Relaxed crystal structures

Y2Ni17 (P63/mmc), relaxed in r2SCAN:
{"group": "P6_3/mmc", "cell": {"a": 8.227, "c": 7.939}, "sites": [["Y", "2b", 0, 0, 0.25], ["Y", "2c", "1/3", "2/3", 0.25], ["Ni", "4f", "1/3", "2/3", 0.6032], ["Ni", "6g", 0.5, 0, 0], ["Ni", "12j", 0.3735, 0.0455, 0.25], ["Ni", "12k", 0.1659, 0.3318, 0.0204]]}

MgNi2 (P63/mmc), relaxed in r2SCAN:
{"group": "P6_3/mmc", "cell": {"a": 4.758, "c": 15.649}, "sites": [["Mg", "4e", 0, 0, 0.093], ["Mg", "4f", "1/3", "2/3", 0.8442], ["Ni", "4f", "1/3", "2/3", 0.1254], ["Ni", "6g", 0.5, 0, 0], ["Ni", "6h", 0.1642, 0.3284, 0.25]]}

Ni3Al (P63/mmc), relaxed in r2SCAN:
{"group": "P6_3/mmc", "cell": {"a": 5.023, "c": 4.026}, "sites": [["Al", "2c", "1/3", "2/3", 0.25], ["Ni", "6h", 0.8356, 0.6712, 0.25]]}

TiCoNi2 (P63/mmc), relaxed in r2SCAN:
{"group": "P6_3/mmc", "cell": {"a": 5.059, "c": 12.37}, "sites": [["Ti", "2b", 0, 0, 0.25], ["Ti", "4f", "1/3", "2/3", 0.0919], ["Co", "6h", 0.508, 0.016, 0.25], ["Ni", "12k", 0.8339, 0.6678, 0.0817]]}

TiFeNi2 (P63/mmc), relaxed in r2SCAN:
{"group": "P6_3/mmc", "cell": {"a": 5.064, "c": 12.731}, "sites": [["Ti", "2b", 0, 0, 0.25], ["Ti", "4f", "1/3", "2/3", 0.077], ["Fe", "6h", 0.5027, 0.0054, 0.25], ["Ni", "12k", 0.8352, 0.6704, 0.0826]]}

ScCoNi2 (P63/mmc), relaxed in r2SCAN:
{"group": "P6_3/mmc", "cell": {"a": 5.187, "c": 12.964}, "sites": [["Sc", "2b", 0, 0, 0.25], ["Sc", "4f", "1/3", "2/3", 0.0774], ["Co", "6h", 0.5071, 0.0142, 0.25], ["Ni", "12k", 0.8356, 0.6712, 0.0841]]}

VNi3 (P63/mmc), relaxed in r2SCAN:
{"group": "P6_3/mmc", "cell": {"a": 4.972, "c": 8.181}, "sites": [["V", "2a", 0, 0, 0], ["V", "2c", "1/3", "2/3", 0.25], ["Ni", "6g", 0.5, 0, 0], ["Ni", "6h", 0.8312, 0.6624, 0.25]]}

TiVNi6 (P63/mmc), relaxed in r2SCAN:
{"group": "P6_3/mmc", "cell": {"a": 5.014, "c": 8.213}, "sites": [["Ti", "2a", 0, 0, 0], ["V", "2c", "1/3", "2/3", 0.25], ["Ni", "6g", 0.5, 0, 0], ["Ni", "6h", 0.8277, 0.6554, 0.25]]}

Ti4Co3Ni9 (P63/mmc), relaxed in r2SCAN:
{"group": "P6_3/mmc", "cell": {"a": 10.126, "c": 4.133}, "sites": [["Ti", "2d", "2/3", "1/3", 0.25], ["Ti", "6h", 0.1669, 0.3338, 0.25], ["Co", "6h", 0.4199, 0.8398, 0.25], ["Ni", "6h", 0.9193, 0.8386, 0.25], ["Ni", "12j", 0.4194, 0.3387, 0.25]]}

HfCoNi2 (P63/mmc), relaxed in r2SCAN:
{"group": "P6_3/mmc", "cell": {"a": 5.238, "c": 12.744}, "sites": [["Hf", "2b", 0, 0, 0.25], ["Hf", "4f", "1/3", "2/3", 0.0914], ["Co", "6h", 0.5151, 0.0302, 0.25], ["Ni", "12k", 0.8337, 0.6674, 0.0809]]}

LiNi3 (P63/mmc), relaxed in r2SCAN:
{"group": "P6_3/mmc", "cell": {"a": 4.92, "c": 4.033}, "sites": [["Li", "2c", "1/3", "2/3", 0.25], ["Ni", "6h", 0.8344, 0.6688, 0.25]]}

Ni3Pt (P63/mmc), relaxed in r2SCAN:
{"group": "P6_3/mmc", "cell": {"a": 5.147, "c": 4.167}, "sites": [["Pt", "2c", "1/3", "2/3", 0.25], ["Ni", "6h", 0.837, 0.674, 0.25]]}

La2Ni7 (P63/mmc), relaxed in r2SCAN:
{"group": "P6_3/mmc", "cell": {"a": 4.99, "c": 24.48}, "sites": [["La", "4f", "1/3", "2/3", 0.0308], ["La", "4f", "1/3", "2/3", 0.174], ["Ni", "2a", 0, 0, 0], ["Ni", "4e", 0, 0, 0.1693], ["Ni", "4f", "1/3", "2/3", 0.8316], ["Ni", "6h", 0.833, 0.666, 0.25], ["Ni", "12k", 0.8341, 0.6682, 0.0881]]}

Y2Co2Ni15 (P63/mmc), relaxed in r2SCAN:
{"group": "P6_3/mmc", "cell": {"a": 8.218, "c": 7.984}, "sites": [["Y", "2b", 0, 0, 0.25], ["Y", "2c", "1/3", "2/3", 0.25], ["Co", "4f", "1/3", "2/3", 0.6066], ["Ni", "6g", 0.5, 0, 0], ["Ni", "12j", 0.3719, 0.0432, 0.25], ["Ni", "12k", 0.1663, 0.3326, 0.0186]]}
